Relaxed structures from a DFT study of the aqueous cleavage of the Ga-O bond of [Ga(OH)3-OSi(OH)3]⁻ (a cluster model of a silicate of Ga) by acid hydrolysis with H3O⁺; 3 further explicit waters, hydrolysis

They can include metastable forms and fragments. Learned potentials proposed many of the starting structures.

The reactants' complex (1 Ga, 15 H, 11 O and 1 Si atoms, singlet), relaxed in B3LYP-D4 in a continuum of water:
28
pbc="F F F"
O -0.502 2.711 1.099
Si -0.828 1.938 -0.306
O -2.157 0.985 -0.13
O -1.2 3.186 -1.319
O 0.423 1.086 -0.861
Ga 1.397 -0.391 -0.398
O 2.699 0.091 0.814
O -1.91 -1.597 -1.05
O 1.865 -1.247 -1.958
O -0.476 -0.623 2.873
O 0.185 -1.596 0.546
O -0.433 -1.775 -3.277
O 1.311 1.415 2.672
H 1.951 0.955 2.06
H -2.12 0.066 -0.486
H -1.66 2.967 -2.142
H 3.235 -0.658 1.115
H -1.46 -1.677 -1.938
H 2.422 -2.027 -1.811
H -1.37 -0.249 2.826
H 0.158 2.293 1.706
H 0.129 0.158 2.937
H -0.657 -1.719 0.013
H -2.627 -2.248 -1.037
H -0.094 -1.247 1.459
H -0.565 -1.052 -3.909
H 1.834 1.85 3.361
H 0.451 -1.596 -2.857

The products' complex (1 Ga, 15 H, 11 O and 1 Si atoms, singlet), relaxed in B3LYP-D4 in a continuum of water:
28
pbc="F F F"
O -3.888 0.894 0.522
Si -2.341 0.363 0.558
O -1.484 1.636 1.106
O -2.231 -0.953 1.517
O -1.807 -0.092 -0.934
Ga 1.831 0.533 -0.544
O 1.44 1.852 -1.775
O 3.547 -0.089 -0.407
O 0.709 -0.974 -1.069
O 1.02 -3.007 0.529
O 1.124 0.973 1.121
O 0.314 -1.229 2.444
O -1.131 1.865 -2.564
H -4.583 0.298 0.207
H -0.497 1.499 1.128
H -1.342 -1.139 1.914
H 2.061 1.854 -2.518
H 3.992 -0.111 -1.267
H -0.266 -0.753 -1.04
H 0.844 -2.493 1.356
H 0.845 -1.803 -0.499
H 1.948 -3.282 0.587
H 1.68 1.602 1.607
H -0.159 1.882 -2.338
H 0.488 -1.213 3.397
H 0.707 -0.394 2.068
H -1.649 0.645 -1.6
H -1.173 1.637 -3.505
